Relaxed surfaces of ZrNb2C2 (Immm)

Miller indices refer to the conventional cell with roughly a = 3.3 Å, b = 4.4 Å, c = 10.0 Å. A slab's termination, or an adsorbate's site, needn't be the most stable one. Unless it was free, the lattice is the bulk crystal's, which may come from another functional.

A (103) slab (8 C, 8 Nb and 4 Zr atoms), relaxed in r2SCAN:
20
Lattice="4.3705 0 0 -2.1852 6.9731 0 0 0 22.2462" pbc="T T F"
C 2.185 2.344 7.548
C 0 0.039 7.567
Nb 0 2.176 7.703
Zr 2.185 4.663 7.737
Nb 2.185 0.218 7.807
Nb 2.185 6.969 9.827
C 2.185 0.086 9.961
Zr 2.185 2.42 10.006
C 2.185 4.758 9.958
Nb 0 4.869 10.081
Zr 2.185 0.173 12.24
Nb 2.185 4.697 12.166
C 2.185 2.507 12.286
C 0 4.807 12.289
Nb 0 2.596 12.419
Nb 2.185 2.374 14.439
Nb 0 0.417 14.543
Zr 0 4.903 14.509
C 2.185 0.249 14.698
C 0 2.553 14.679

A (103) slab with H added as an adsorbate (16 C, 1 H, 16 Nb and 8 Zr atoms), relaxed in r2SCAN with the first 20 atoms held:
41
Lattice="2.1852 6.9731 0 -8.741 0 0 0 0 22.2462" pbc="T T F"
C -4.37 0.039 6.317
C 0 0.039 6.317
C -6.556 2.344 6.298
C -2.185 2.344 6.298
Nb -4.37 2.176 6.453
Nb 0 2.176 6.453
Zr -6.556 4.663 6.487
Zr -2.185 4.663 6.487
Nb -6.556 0.218 6.557
Nb -2.185 0.218 6.557
Nb -6.556 6.969 8.577
Nb -2.185 6.969 8.577
C -6.556 0.086 8.711
C -2.185 0.086 8.711
C -6.556 4.758 8.708
C -2.185 4.758 8.708
Zr -6.556 2.42 8.756
Zr -2.185 2.42 8.756
Nb -4.37 4.869 8.831
Nb 0 4.869 8.831
Nb -6.553 4.684 10.89
Nb -2.186 4.707 10.922
Zr -6.633 0.16 10.989
Zr -2.105 0.171 10.993
C -6.557 2.489 11.031
C -4.375 4.792 11.045
C -2.181 2.515 11.056
C 0.007 4.809 11.05
Nb -4.362 2.587 11.168
Nb -0.006 2.617 11.185
Nb -4.362 0.367 13.235
Nb -6.554 2.323 13.176
Nb -2.182 2.368 13.206
Zr -4.532 4.898 13.274
Zr 0.172 4.925 13.285
C -6.543 0.225 13.433
C -2.192 0.265 13.444
Nb 0 0.406 13.364
C -4.378 2.519 13.408
C 0.012 2.576 13.429
H -6.557 5.494 14.094

A (103) slab with H added as an adsorbate (16 C, 1 H, 16 Nb and 8 Zr atoms), relaxed in r2SCAN with the first 20 atoms held:
41
Lattice="2.1852 6.9731 0 -8.741 0 0 0 0 22.2462" pbc="T T F"
C -4.37 0.039 6.317
C 0 0.039 6.317
C -6.556 2.344 6.298
C -2.185 2.344 6.298
Nb -4.37 2.176 6.453
Nb 0 2.176 6.453
Zr -6.556 4.663 6.487
Zr -2.185 4.663 6.487
Nb -6.556 0.218 6.557
Nb -2.185 0.218 6.557
Nb -6.556 6.969 8.577
Nb -2.185 6.969 8.577
C -6.556 0.086 8.711
C -2.185 0.086 8.711
C -6.556 4.758 8.708
C -2.185 4.758 8.708
Zr -6.556 2.42 8.756
Zr -2.185 2.42 8.756
Nb -4.37 4.869 8.831
Nb 0 4.869 8.831
Nb -6.556 4.697 10.913
Nb -2.184 4.694 10.899
Zr -6.536 0.167 10.993
Zr -2.201 0.169 10.993
C -6.555 2.504 11.04
C -2.186 2.504 11.04
C -4.369 4.802 11.039
C 0 4.8 11.036
Nb -4.374 2.598 11.164
Nb 0.005 2.591 11.159
Nb -6.561 2.367 13.192
Nb -2.177 2.368 13.192
Nb -4.366 0.423 13.308
Nb -0.001 0.403 13.287
H -2.184 4.625 13.279
Zr -4.406 4.89 13.258
Zr 0.038 4.892 13.254
C -4.371 2.542 13.421
C 0.002 2.543 13.421
C -6.552 0.238 13.459
C -2.186 0.234 13.458

A (103) slab with N added as an adsorbate (16 C, 1 N, 16 Nb and 8 Zr atoms), relaxed in r2SCAN with the first 20 atoms held:
41
Lattice="2.1852 6.9731 0 -8.741 0 0 0 0 22.2462" pbc="T T F"
C -4.37 0.039 6.317
C 0 0.039 6.317
C -6.556 2.344 6.298
C -2.185 2.344 6.298
Nb -4.37 2.176 6.453
Nb 0 2.176 6.453
Zr -6.556 4.663 6.487
Zr -2.185 4.663 6.487
Nb -6.556 0.218 6.557
Nb -2.185 0.218 6.557
Nb -6.556 6.969 8.577
Nb -2.185 6.969 8.577
C -6.556 0.086 8.711
C -2.185 0.086 8.711
C -6.556 4.758 8.708
C -2.185 4.758 8.708
Zr -6.556 2.42 8.756
Zr -2.185 2.42 8.756
Nb -4.37 4.869 8.831
Nb 0 4.869 8.831
Nb -2.182 4.682 10.908
Zr -6.47 0.169 10.99
Zr -2.268 0.161 10.981
C -2.185 2.491 11.046
Nb -6.556 4.707 10.952
C -4.362 4.795 11.043
C -0.005 4.773 11.038
C -6.55 2.507 11.056
Nb -0.008 2.555 11.134
Nb -4.356 2.597 11.165
Nb 0.018 0.258 13.18
Nb -2.144 2.309 13.188
Nb -6.58 2.428 13.186
Nb -4.395 0.408 13.309
N -6.557 4.859 13.296
Zr -4.447 4.876 13.272
Zr 0.077 4.871 13.259
C -2.213 0.203 13.429
C -4.347 2.528 13.399
C -0.014 2.498 13.389
C -6.535 0.234 13.451

A (103) slab (16 C, 16 Nb and 8 Zr atoms), relaxed in HSE06+D4 with the first 20 atoms held:
40
Lattice="2.1852 6.9731 0 -8.741 0 0 0 0 22.2462" pbc="T T F"
C -4.37 0.039 6.317
C 0 0.039 6.317
C -6.556 2.344 6.298
C -2.185 2.344 6.298
Nb -4.37 2.176 6.453
Nb 0 2.176 6.453
Zr -6.556 4.663 6.487
Zr -2.185 4.663 6.487
Nb -6.556 0.218 6.557
Nb -2.185 0.218 6.557
Nb -6.556 6.969 8.577
Nb -2.185 6.969 8.577
C -6.556 0.086 8.711
C -2.185 0.086 8.711
C -6.556 4.758 8.708
C -2.185 4.758 8.708
Zr -6.556 2.42 8.756
Zr -2.185 2.42 8.756
Nb -4.37 4.869 8.831
Nb 0 4.869 8.831
Nb -6.557 4.686 10.884
Nb -2.186 4.686 10.884
Zr -6.558 0.169 10.961
Zr -2.188 0.169 10.961
C -6.557 2.504 11.007
C -2.186 2.504 11.007
C -4.372 4.807 11.007
C -0.002 4.807 11.007
Nb -4.371 2.602 11.139
Nb -0.001 2.602 11.139
Nb -6.557 2.356 13.142
Nb -2.187 2.356 13.142
Nb -4.373 0.427 13.242
Nb -0.002 0.427 13.242
Zr -4.374 4.896 13.202
Zr -0.004 4.896 13.202
C -6.556 0.247 13.393
C -2.186 0.247 13.393
C -4.372 2.548 13.369
C -0.001 2.548 13.369

A (103) slab with H added as an adsorbate (16 C, 1 H, 16 Nb and 8 Zr atoms), relaxed in HSE06+D4 with the first 20 atoms held:
41
Lattice="2.1852 6.9731 0 -8.741 0 0 0 0 22.2462" pbc="T T F"
C -4.37 0.039 6.317
C 0 0.039 6.317
C -6.556 2.344 6.298
C -2.185 2.344 6.298
Nb -4.37 2.176 6.453
Nb 0 2.176 6.453
Zr -6.556 4.663 6.487
Zr -2.185 4.663 6.487
Nb -6.556 0.218 6.557
Nb -2.185 0.218 6.557
Nb -6.556 6.969 8.577
Nb -2.185 6.969 8.577
C -6.556 0.086 8.711
C -2.185 0.086 8.711
C -6.556 4.758 8.708
C -2.185 4.758 8.708
Zr -6.556 2.42 8.756
Zr -2.185 2.42 8.756
Nb -4.37 4.869 8.831
Nb 0 4.869 8.831
Nb -6.553 4.681 10.865
Nb -2.19 4.7 10.895
Zr -6.644 0.163 10.954
Zr -2.106 0.17 10.959
C -6.56 2.491 11.002
C -2.182 2.514 11.023
C -4.377 4.801 11.014
C 0.005 4.815 11.02
Nb -4.362 2.599 11.141
Nb -0.008 2.628 11.155
Nb -6.561 2.324 13.129
Nb -4.369 0.393 13.176
Nb -2.182 2.363 13.157
Zr -4.529 4.91 13.216
Zr 0.158 4.935 13.229
Nb -0.005 0.423 13.308
C -6.544 0.239 13.369
C -2.197 0.277 13.38
C -4.383 2.529 13.355
C 0.01 2.583 13.378
H -6.564 5.513 14.015

A (103) slab with H added as an adsorbate (16 C, 1 H, 16 Nb and 8 Zr atoms), relaxed in HSE06+D4 with the first 20 atoms held:
41
Lattice="2.1852 6.9731 0 -8.741 0 0 0 0 22.2462" pbc="T T F"
C -4.37 0.039 6.317
C 0 0.039 6.317
C -6.556 2.344 6.298
C -2.185 2.344 6.298
Nb -4.37 2.176 6.453
Nb 0 2.176 6.453
Zr -6.556 4.663 6.487
Zr -2.185 4.663 6.487
Nb -6.556 0.218 6.557
Nb -2.185 0.218 6.557
Nb -6.556 6.969 8.577
Nb -2.185 6.969 8.577
C -6.556 0.086 8.711
C -2.185 0.086 8.711
C -6.556 4.758 8.708
C -2.185 4.758 8.708
Zr -6.556 2.42 8.756
Zr -2.185 2.42 8.756
Nb -4.37 4.869 8.831
Nb 0 4.869 8.831
Nb -6.56 4.692 10.885
Nb -2.188 4.69 10.874
Zr -6.545 0.168 10.958
Zr -2.211 0.171 10.958
C -6.558 2.503 11.008
C -2.19 2.503 11.007
C -4.373 4.809 11.007
C -0.004 4.807 11.005
Nb -4.38 2.609 11.134
Nb 0.003 2.604 11.13
Nb -6.571 2.37 13.143
Nb -2.182 2.371 13.14
Nb -0.012 0.428 13.239
H -2.19 4.615 13.199
Zr -4.4 4.899 13.202
Zr 0.014 4.901 13.199
Nb -4.373 0.453 13.257
C -2.193 0.25 13.397
C -6.558 0.257 13.394
C -4.378 2.554 13.368
C -0.004 2.551 13.37

A (103) slab with N added as an adsorbate (16 C, 1 N, 16 Nb and 8 Zr atoms), relaxed in HSE06+D4 with the first 20 atoms held:
41
Lattice="2.1852 6.9731 0 -8.741 0 0 0 0 22.2462" pbc="T T F"
C -4.37 0.039 6.317
C 0 0.039 6.317
C -6.556 2.344 6.298
C -2.185 2.344 6.298
Nb -4.37 2.176 6.453
Nb 0 2.176 6.453
Zr -6.556 4.663 6.487
Zr -2.185 4.663 6.487
Nb -6.556 0.218 6.557
Nb -2.185 0.218 6.557
Nb -6.556 6.969 8.577
Nb -2.185 6.969 8.577
C -6.556 0.086 8.711
C -2.185 0.086 8.711
C -6.556 4.758 8.708
C -2.185 4.758 8.708
Zr -6.556 2.42 8.756
Zr -2.185 2.42 8.756
Nb -4.37 4.869 8.831
Nb 0 4.869 8.831
Zr -2.272 0.164 10.945
Nb -6.559 4.698 10.923
Nb -2.182 4.677 10.884
Zr -6.478 0.167 10.952
C -6.553 2.503 11.021
C -2.188 2.49 11.012
C -4.362 4.798 11.007
C -0.006 4.78 11.005
Nb -4.36 2.602 11.137
Nb -0.008 2.562 11.109
Nb 0.012 0.29 13.131
Nb -2.141 2.31 13.139
Nb -6.585 2.419 13.135
Nb -4.393 0.425 13.243
N -6.559 4.861 13.239
Zr -4.466 4.879 13.208
Zr 0.091 4.877 13.2
C -4.352 2.528 13.342
C -0.015 2.505 13.341
C -6.535 0.247 13.382
C -2.21 0.218 13.366

A (103) slab with Cl added as an adsorbate (16 C, 1 Cl, 16 Nb and 8 Zr atoms), relaxed in r2SCAN with the first 20 atoms held:
41
Lattice="2.1852 6.9731 0 -8.741 0 0 0 0 22.2462" pbc="T T F"
C -4.37 0.039 6.317
C 0 0.039 6.317
C -6.556 2.344 6.298
C -2.185 2.344 6.298
Nb -4.37 2.176 6.453
Nb 0 2.176 6.453
Zr -6.556 4.663 6.487
Zr -2.185 4.663 6.487
Nb -6.556 0.218 6.557
Nb -2.185 0.218 6.557
Nb -6.556 6.969 8.577
Nb -2.185 6.969 8.577
C -6.556 0.086 8.711
C -2.185 0.086 8.711
C -6.556 4.758 8.708
C -2.185 4.758 8.708
Zr -6.556 2.42 8.756
Zr -2.185 2.42 8.756
Nb -4.37 4.869 8.831
Nb 0 4.869 8.831
Nb -6.552 4.682 10.904
Nb -2.188 4.706 10.911
Zr -6.654 0.163 10.989
Zr -2.085 0.164 10.993
C -6.559 2.49 11.043
C -2.18 2.507 11.042
C -4.372 4.802 11.043
C 0.003 4.81 11.055
Nb -4.362 2.588 11.161
Nb -0.006 2.62 11.183
Nb -4.365 0.391 13.205
Nb -6.555 2.353 13.195
Nb -2.183 2.364 13.189
Zr -4.432 4.898 13.271
Zr 0.068 4.915 13.291
C -6.531 0.259 13.414
C -2.209 0.261 13.429
Nb -0.003 0.419 13.425
C -4.366 2.537 13.393
C -0.002 2.553 13.433
Cl -6.544 5.175 14.978

A (103) slab with Cl added as an adsorbate (16 C, 1 Cl, 16 Nb and 8 Zr atoms), relaxed in HSE06+D4 with the first 20 atoms held:
41
Lattice="2.1852 6.9731 0 -8.741 0 0 0 0 22.2462" pbc="T T F"
C -4.37 0.039 6.317
C 0 0.039 6.317
C -6.556 2.344 6.298
C -2.185 2.344 6.298
Nb -4.37 2.176 6.453
Nb 0 2.176 6.453
Zr -6.556 4.663 6.487
Zr -2.185 4.663 6.487
Nb -6.556 0.218 6.557
Nb -2.185 0.218 6.557
Nb -6.556 6.969 8.577
Nb -2.185 6.969 8.577
C -6.556 0.086 8.711
C -2.185 0.086 8.711
C -6.556 4.758 8.708
C -2.185 4.758 8.708
Zr -6.556 2.42 8.756
Zr -2.185 2.42 8.756
Nb -4.37 4.869 8.831
Nb 0 4.869 8.831
Nb -6.55 4.677 10.876
Nb -2.192 4.697 10.885
Zr -6.663 0.165 10.953
Zr -2.087 0.162 10.959
C -6.56 2.489 11.011
C -2.181 2.502 11.01
C -4.374 4.809 11.012
C 0.002 4.814 11.022
Nb -4.361 2.598 11.135
Nb -0.008 2.628 11.153
Nb -4.371 0.415 13.145
Nb -6.565 2.352 13.141
Nb -2.176 2.359 13.142
Zr -4.43 4.903 13.211
Zr 0.059 4.918 13.234
C -4.368 2.542 13.335
C -6.53 0.27 13.353
C -2.214 0.273 13.364
Nb -0.006 0.437 13.363
C -0.005 2.562 13.387
Cl -6.548 5.208 14.879

A (103) slab (8 C, 8 Nb and 4 Zr atoms), relaxed in RPBE:
20
Lattice="4.3973 0 0 -2.1986 7.0107 0 0 0 22.2933" pbc="T T F"
C 2.199 2.361 7.546
C 0 0.044 7.573
Nb 0 2.192 7.713
Zr 2.199 4.689 7.75
Nb 2.199 0.226 7.817
Nb 2.199 7.001 9.842
C 2.199 0.088 9.98
Zr 2.199 2.431 10.02
C 2.199 4.782 9.979
Nb 0 4.899 10.102
Nb 2.199 4.717 12.191
Zr 2.199 0.174 12.273
C 2.199 2.517 12.313
C 0 4.834 12.314
Nb 0 2.614 12.452
Nb 2.199 2.379 14.476
Zr 0 4.927 14.543
Nb 0 0.413 14.58
C 2.199 0.244 14.747
C 0 2.561 14.72

A (103) slab with H added as an adsorbate (16 C, 1 H, 16 Nb and 8 Zr atoms), relaxed in RPBE with the first 20 atoms held:
41
Lattice="2.1986 7.0107 0 -8.7946 0 0 0 0 22.2933" pbc="T T F"
C -4.397 0.044 6.323
C 0 0.044 6.323
C -6.596 2.361 6.296
C -2.199 2.361 6.296
Nb -4.397 2.192 6.463
Nb 0 2.192 6.463
Zr -6.596 4.689 6.5
Zr -2.199 4.689 6.5
Nb -6.596 0.226 6.567
Nb -2.199 0.226 6.567
Nb -6.596 7.001 8.592
Nb -2.199 7.001 8.592
C -6.596 0.088 8.73
C -2.199 0.088 8.73
C -6.596 4.782 8.729
C -2.199 4.782 8.729
Zr -6.596 2.431 8.77
Zr -2.199 2.431 8.77
Nb -4.397 4.899 8.852
Nb 0 4.899 8.852
Nb -6.594 4.704 10.915
Nb -2.199 4.723 10.949
Zr -6.661 0.16 11.023
Zr -2.131 0.171 11.028
C -6.598 2.5 11.06
C -2.195 2.522 11.081
C -4.402 4.818 11.072
C 0.007 4.833 11.076
Nb -4.39 2.606 11.201
Nb -0.005 2.63 11.217
Nb -6.594 2.328 13.216
Nb -2.196 2.373 13.242
Nb -4.389 0.362 13.281
Zr -4.557 4.919 13.312
Zr 0.169 4.943 13.321
Nb -0.001 0.399 13.397
C -6.584 0.218 13.486
C -2.205 0.256 13.495
C -4.406 2.524 13.452
C 0.013 2.58 13.47
H -6.598 5.509 14.127

A (103) slab with H added as an adsorbate (16 C, 1 H, 16 Nb and 8 Zr atoms), relaxed in RPBE with the first 20 atoms held:
41
Lattice="2.1986 7.0107 0 -8.7946 0 0 0 0 22.2933" pbc="T T F"
C -4.397 0.044 6.323
C 0 0.044 6.323
C -6.596 2.361 6.296
C -2.199 2.361 6.296
Nb -4.397 2.192 6.463
Nb 0 2.192 6.463
Zr -6.596 4.689 6.5
Zr -2.199 4.689 6.5
Nb -6.596 0.226 6.567
Nb -2.199 0.226 6.567
Nb -6.596 7.001 8.592
Nb -2.199 7.001 8.592
C -6.596 0.088 8.73
C -2.199 0.088 8.73
C -6.596 4.782 8.729
C -2.199 4.782 8.729
Zr -6.596 2.431 8.77
Zr -2.199 2.431 8.77
Nb -4.397 4.899 8.852
Nb 0 4.899 8.852
Nb -6.596 4.716 10.939
Nb -2.198 4.713 10.924
Zr -6.582 0.168 11.028
Zr -2.21 0.172 11.028
C -6.595 2.514 11.067
C -2.199 2.515 11.068
C -4.396 4.828 11.066
C 0 4.828 11.063
Nb -4.402 2.613 11.196
Nb 0.005 2.61 11.191
Nb -6.602 2.377 13.228
Nb -2.191 2.38 13.229
Nb -4.393 0.425 13.346
Nb -0.002 0.401 13.331
Zr -4.425 4.911 13.296
Zr 0.031 4.915 13.292
H -2.197 4.619 13.38
C -6.592 0.236 13.507
C -2.2 0.231 13.507
C 0.003 2.55 13.465
C -4.399 2.551 13.464

A (103) slab with N added as an adsorbate (16 C, 1 N, 16 Nb and 8 Zr atoms), relaxed in RPBE with the first 20 atoms held:
41
Lattice="2.1986 7.0107 0 -8.7946 0 0 0 0 22.2933" pbc="T T F"
C -4.397 0.044 6.323
C 0 0.044 6.323
C -6.596 2.361 6.296
C -2.199 2.361 6.296
Nb -4.397 2.192 6.463
Nb 0 2.192 6.463
Zr -6.596 4.689 6.5
Zr -2.199 4.689 6.5
Nb -6.596 0.226 6.567
Nb -2.199 0.226 6.567
Nb -6.596 7.001 8.592
Nb -2.199 7.001 8.592
C -6.596 0.088 8.73
C -2.199 0.088 8.73
C -6.596 4.782 8.729
C -2.199 4.782 8.729
Zr -6.596 2.431 8.77
Zr -2.199 2.431 8.77
Nb -4.397 4.899 8.852
Nb 0 4.899 8.852
Nb -6.594 4.699 10.933
Zr -6.666 0.162 11.014
Zr -2.127 0.169 11.023
Nb -2.199 4.724 10.981
C -6.596 2.5 11.072
C -2.195 2.515 11.081
C -4.403 4.8 11.064
C 0.008 4.821 11.068
Nb -4.406 2.575 11.169
Nb 0.013 2.613 11.198
Nb -4.38 0.255 13.23
Nb -6.557 2.317 13.223
Nb -2.223 2.437 13.225
Nb -0.026 0.408 13.345
Zr -4.318 4.895 13.297
Zr -0.079 4.901 13.308
C -4.413 2.506 13.433
C 0.023 2.536 13.446
N -2.2 4.891 13.355
C -6.627 0.202 13.476
C -2.178 0.233 13.498

A (010) slab with H added as an adsorbate (16 C, 1 H, 16 Nb and 8 Zr atoms), relaxed in RPBE with the first 20 atoms held:
41
Lattice="6.5334 0 0 0 10.0277 0 0 0 21.5959" pbc="T T F"
C 1.633 1.733 6.168
C 4.9 1.733 6.168
C 1.633 8.295 6.168
C 4.9 8.295 6.168
Nb 0 3.097 6.357
Nb 3.267 3.097 6.357
Nb 0 6.93 6.357
Nb 3.267 6.93 6.357
Zr 0 0 6.458
Zr 3.267 0 6.458
C 0 3.322 8.422
C 3.267 3.322 8.422
C 0 6.706 8.422
C 3.267 6.706 8.422
Nb 1.633 1.818 8.502
Nb 4.9 1.818 8.502
Zr 1.633 5.014 8.482
Zr 4.9 5.014 8.482
Nb 1.633 8.209 8.502
Nb 4.9 8.209 8.502
Zr 3.274 0 10.56
Zr 6.526 0 10.56
Nb 0.005 3.192 10.597
Nb 3.261 3.192 10.597
Nb 0.006 6.836 10.597
Nb 3.261 6.836 10.597
C 1.633 1.681 10.685
C 4.9 1.696 10.667
C 1.633 8.347 10.685
C 4.9 8.332 10.667
Zr 1.633 5.014 12.632
Nb 4.9 1.918 12.721
Zr 4.9 5.014 12.65
Nb 4.9 8.109 12.721
Nb 1.633 1.839 12.767
Nb 1.633 8.189 12.767
C 0.01 3.255 12.929
C 3.257 3.255 12.929
C 0.01 6.772 12.929
C 3.257 6.772 12.929
H 1.633 0 13.661

A (010) slab with H added as an adsorbate (16 C, 1 H, 16 Nb and 8 Zr atoms), relaxed in RPBE with the first 20 atoms held:
41
Lattice="6.5334 0 0 0 10.0277 0 0 0 21.5959" pbc="T T F"
C 1.633 1.733 6.168
C 4.9 1.733 6.168
C 1.633 8.295 6.168
C 4.9 8.295 6.168
Nb 0 3.097 6.357
Nb 3.267 3.097 6.357
Nb 0 6.93 6.357
Nb 3.267 6.93 6.357
Zr 0 0 6.458
Zr 3.267 0 6.458
C 0 3.322 8.422
C 3.267 3.322 8.422
C 0 6.706 8.422
C 3.267 6.706 8.422
Nb 1.633 1.818 8.502
Nb 4.9 1.818 8.502
Zr 1.633 5.014 8.482
Zr 4.9 5.014 8.482
Nb 1.633 8.209 8.502
Nb 4.9 8.209 8.502
Zr 0 0.003 10.598
Nb 0 3.201 10.589
Nb 3.267 3.196 10.594
Nb 0 6.826 10.592
Nb 3.267 6.829 10.591
Zr 3.267 10.026 10.602
C 1.633 1.691 10.67
C 4.901 1.691 10.67
C 1.631 8.336 10.673
C 4.902 8.336 10.673
Nb 1.633 1.922 12.731
Nb 4.9 1.922 12.731
Zr 1.631 5.01 12.651
Zr 4.902 5.01 12.651
Nb 1.642 8.099 12.734
Nb 4.891 8.099 12.734
H 0 0.083 12.815
C 0 3.286 12.935
C 3.267 3.282 12.931
C 0 6.747 12.94
C 3.267 6.742 12.93

A (010) slab with N added as an adsorbate (16 C, 1 N, 16 Nb and 8 Zr atoms), relaxed in RPBE with the first 20 atoms held:
41
Lattice="6.5334 0 0 0 10.0277 0 0 0 21.5959" pbc="T T F"
C 1.633 1.733 6.168
C 4.9 1.733 6.168
C 1.633 8.295 6.168
C 4.9 8.295 6.168
Nb 0 3.097 6.357
Nb 3.267 3.097 6.357
Nb 0 6.93 6.357
Nb 3.267 6.93 6.357
Zr 0 0 6.458
Zr 3.267 0 6.458
C 0 3.322 8.422
C 3.267 3.322 8.422
C 0 6.706 8.422
C 3.267 6.706 8.422
Nb 1.633 1.818 8.502
Nb 4.9 1.818 8.502
Zr 1.633 5.014 8.482
Zr 4.9 5.014 8.482
Nb 1.633 8.209 8.502
Nb 4.9 8.209 8.502
Zr 3.267 0 10.58
Nb 0 3.195 10.589
Nb 3.266 3.181 10.614
Nb -0.001 6.833 10.59
Nb 3.266 6.847 10.613
Zr 0 0 10.668
C 1.627 1.688 10.679
C 4.905 1.688 10.679
C 1.627 8.34 10.679
C 4.905 8.34 10.679
Zr 1.654 5.015 12.649
Zr 4.879 5.014 12.649
Nb 1.553 1.82 12.744
Nb 4.977 1.822 12.744
Nb 1.552 8.208 12.744
Nb 4.976 8.206 12.744
N 0.005 0 12.914
C 3.267 3.211 12.945
C 0 3.274 12.903
C 3.267 6.816 12.944
C 6.533 6.754 12.903

A (103) slab with Cl added as an adsorbate (16 C, 1 Cl, 16 Nb and 8 Zr atoms), relaxed in RPBE with the first 20 atoms held:
41
Lattice="2.1986 7.0107 0 -8.7946 0 0 0 0 22.2933" pbc="T T F"
C -4.397 0.044 6.323
C 0 0.044 6.323
C -6.596 2.361 6.296
C -2.199 2.361 6.296
Nb -4.397 2.192 6.463
Nb 0 2.192 6.463
Zr -6.596 4.689 6.5
Zr -2.199 4.689 6.5
Nb -6.596 0.226 6.567
Nb -2.199 0.226 6.567
Nb -6.596 7.001 8.592
Nb -2.199 7.001 8.592
C -6.596 0.088 8.73
C -2.199 0.088 8.73
C -6.596 4.782 8.729
C -2.199 4.782 8.729
Zr -6.596 2.431 8.77
Zr -2.199 2.431 8.77
Nb -4.397 4.899 8.852
Nb 0 4.899 8.852
Nb -6.593 4.702 10.931
Nb -2.2 4.722 10.939
Zr -6.684 0.163 11.022
Zr -2.108 0.165 11.028
C -6.599 2.5 11.068
C -2.194 2.515 11.068
C -4.4 4.826 11.071
C 0.004 4.835 11.082
Nb -4.389 2.606 11.192
Nb -0.006 2.635 11.215
Nb -4.39 0.383 13.248
Nb -6.593 2.349 13.225
Nb -2.197 2.37 13.224
Zr -4.466 4.917 13.31
Zr 0.076 4.935 13.33
C -4.394 2.538 13.434
C -6.57 0.247 13.462
C -2.223 0.256 13.476
Nb -0.004 0.415 13.47
C -0.001 2.558 13.474
Cl -6.586 5.253 15.082

A (010) slab with Cl added as an adsorbate (16 C, 1 Cl, 16 Nb and 8 Zr atoms), relaxed in RPBE with the first 20 atoms held:
41
Lattice="6.5334 0 0 0 10.0277 0 0 0 21.5959" pbc="T T F"
C 1.633 1.733 6.168
C 4.9 1.733 6.168
C 1.633 8.295 6.168
C 4.9 8.295 6.168
Nb 0 3.097 6.357
Nb 3.267 3.097 6.357
Nb 0 6.93 6.357
Nb 3.267 6.93 6.357
Zr 0 0 6.458
Zr 3.267 0 6.458
C 0 3.322 8.422
C 3.267 3.322 8.422
C 0 6.706 8.422
C 3.267 6.706 8.422
Nb 1.633 1.818 8.502
Nb 4.9 1.818 8.502
Zr 1.633 5.014 8.482
Zr 4.9 5.014 8.482
Nb 1.633 8.209 8.502
Nb 4.9 8.209 8.502
Zr 0 0 10.477
Zr 3.267 0 10.607
Nb 0 3.19 10.583
Nb 3.267 3.182 10.591
Nb 0 6.837 10.583
Nb 3.267 6.846 10.591
C 1.625 1.683 10.685
C 4.909 1.683 10.685
C 1.625 8.345 10.684
C 4.909 8.345 10.684
Zr 1.635 5.014 12.612
Zr 4.899 5.014 12.612
Nb 1.619 1.928 12.757
Nb 4.914 1.928 12.757
Nb 1.619 8.102 12.755
Nb 4.914 8.102 12.755
C 0 3.32 12.903
C 3.267 3.264 12.919
C 0 6.709 12.904
C 3.267 6.765 12.92
Cl 0 0 14.033

A (010) slab with Cl added as an adsorbate (16 C, 1 Cl, 16 Nb and 8 Zr atoms), relaxed in RPBE with the first 20 atoms held:
41
Lattice="6.5334 0 0 0 10.0277 0 0 0 21.5959" pbc="T T F"
C 1.633 1.733 6.168
C 4.9 1.733 6.168
C 1.633 8.295 6.168
C 4.9 8.295 6.168
Nb 0 3.097 6.357
Nb 3.267 3.097 6.357
Nb 0 6.93 6.357
Nb 3.267 6.93 6.357
Zr 0 0 6.458
Zr 3.267 0 6.458
C 0 3.322 8.422
C 3.267 3.322 8.422
C 0 6.706 8.422
C 3.267 6.706 8.422
Nb 1.633 1.818 8.502
Nb 4.9 1.818 8.502
Zr 1.633 5.014 8.482
Zr 4.9 5.014 8.482
Nb 1.633 8.209 8.502
Nb 4.9 8.209 8.502
Zr 3.269 0 10.597
Zr 6.531 0 10.595
Nb 0.008 3.187 10.595
Nb 3.259 3.187 10.595
Nb 0.008 6.841 10.595
Nb 3.259 6.841 10.595
C 1.633 1.691 10.7
C 4.9 1.697 10.663
C 1.633 8.337 10.701
C 4.9 8.33 10.663
Zr 1.633 5.014 12.608
Zr 4.9 5.014 12.649
Nb 4.9 1.926 12.713
Nb 4.9 8.102 12.713
Nb 1.633 1.884 12.813
Nb 1.633 8.144 12.814
C 0.015 3.274 12.921
C 3.251 3.273 12.92
C 0.015 6.753 12.921
C 3.251 6.754 12.92
Cl 1.618 -0.001 14.661

A (103) slab (12 C, 12 Nb and 6 Zr atoms), relaxed in r2SCAN:
30
Lattice="4.3705 0 0 -2.1852 6.9731 0 0 0 26.8937" pbc="T T F"
C 0 0.046 7.565
C 2.185 2.349 7.55
Nb 0 2.178 7.715
Zr 2.185 4.669 7.734
Nb 2.185 0.227 7.804
Nb 0 0.002 9.834
C 2.185 0.086 9.976
Zr 2.185 2.414 10.005
C 2.185 4.758 9.954
Nb 0 4.89 10.069
Nb 2.185 4.679 12.128
Zr 2.185 0.152 12.288
C 2.185 2.486 12.31
C 0 4.8 12.275
Nb 0 2.627 12.425
Nb 2.185 2.397 14.469
C 2.185 0.224 14.619
C 0 2.538 14.584
Zr 0 4.873 14.606
Nb 0 0.345 14.766
Nb 2.185 0.135 16.824
C 0 0.267 16.94
Zr 0 2.611 16.889
C 0 4.939 16.918
Nb 2.185 5.022 17.06
Nb 0 4.798 19.09
Zr 0 0.355 19.159
Nb 2.185 2.846 19.179
C 0 2.675 19.343
C 2.185 4.978 19.328

A (010) slab (12 C, 12 Nb and 6 Zr atoms), relaxed in r2SCAN:
30
Lattice="3.249 0 0 0 9.9746 0 0 0 25.9262" pbc="T T F"
C 1.624 1.744 7.416
C 1.624 8.231 7.416
Nb 0 3.094 7.609
Nb 0 6.88 7.609
Zr 0 0 7.7
Nb 1.624 1.8 9.725
C 0 3.291 9.671
C 0 6.683 9.671
Nb 1.624 8.175 9.725
Zr 1.624 4.987 9.759
Zr 0 0 11.913
C 1.624 1.668 11.887
Nb 0 3.127 11.857
Nb 0 6.848 11.857
C 1.624 8.307 11.887
C 0 3.32 14.039
Zr 1.624 4.987 14.013
C 0 6.655 14.039
Nb 1.624 1.861 14.069
Nb 1.624 8.114 14.069
Zr 0 0 16.168
Nb 0 3.187 16.202
Nb 0 6.787 16.202
C 1.624 1.696 16.255
C 1.624 8.279 16.255
Zr 1.624 4.987 18.226
Nb 1.624 1.893 18.318
Nb 1.624 8.082 18.318
C 0 3.244 18.51
C 0 6.731 18.51
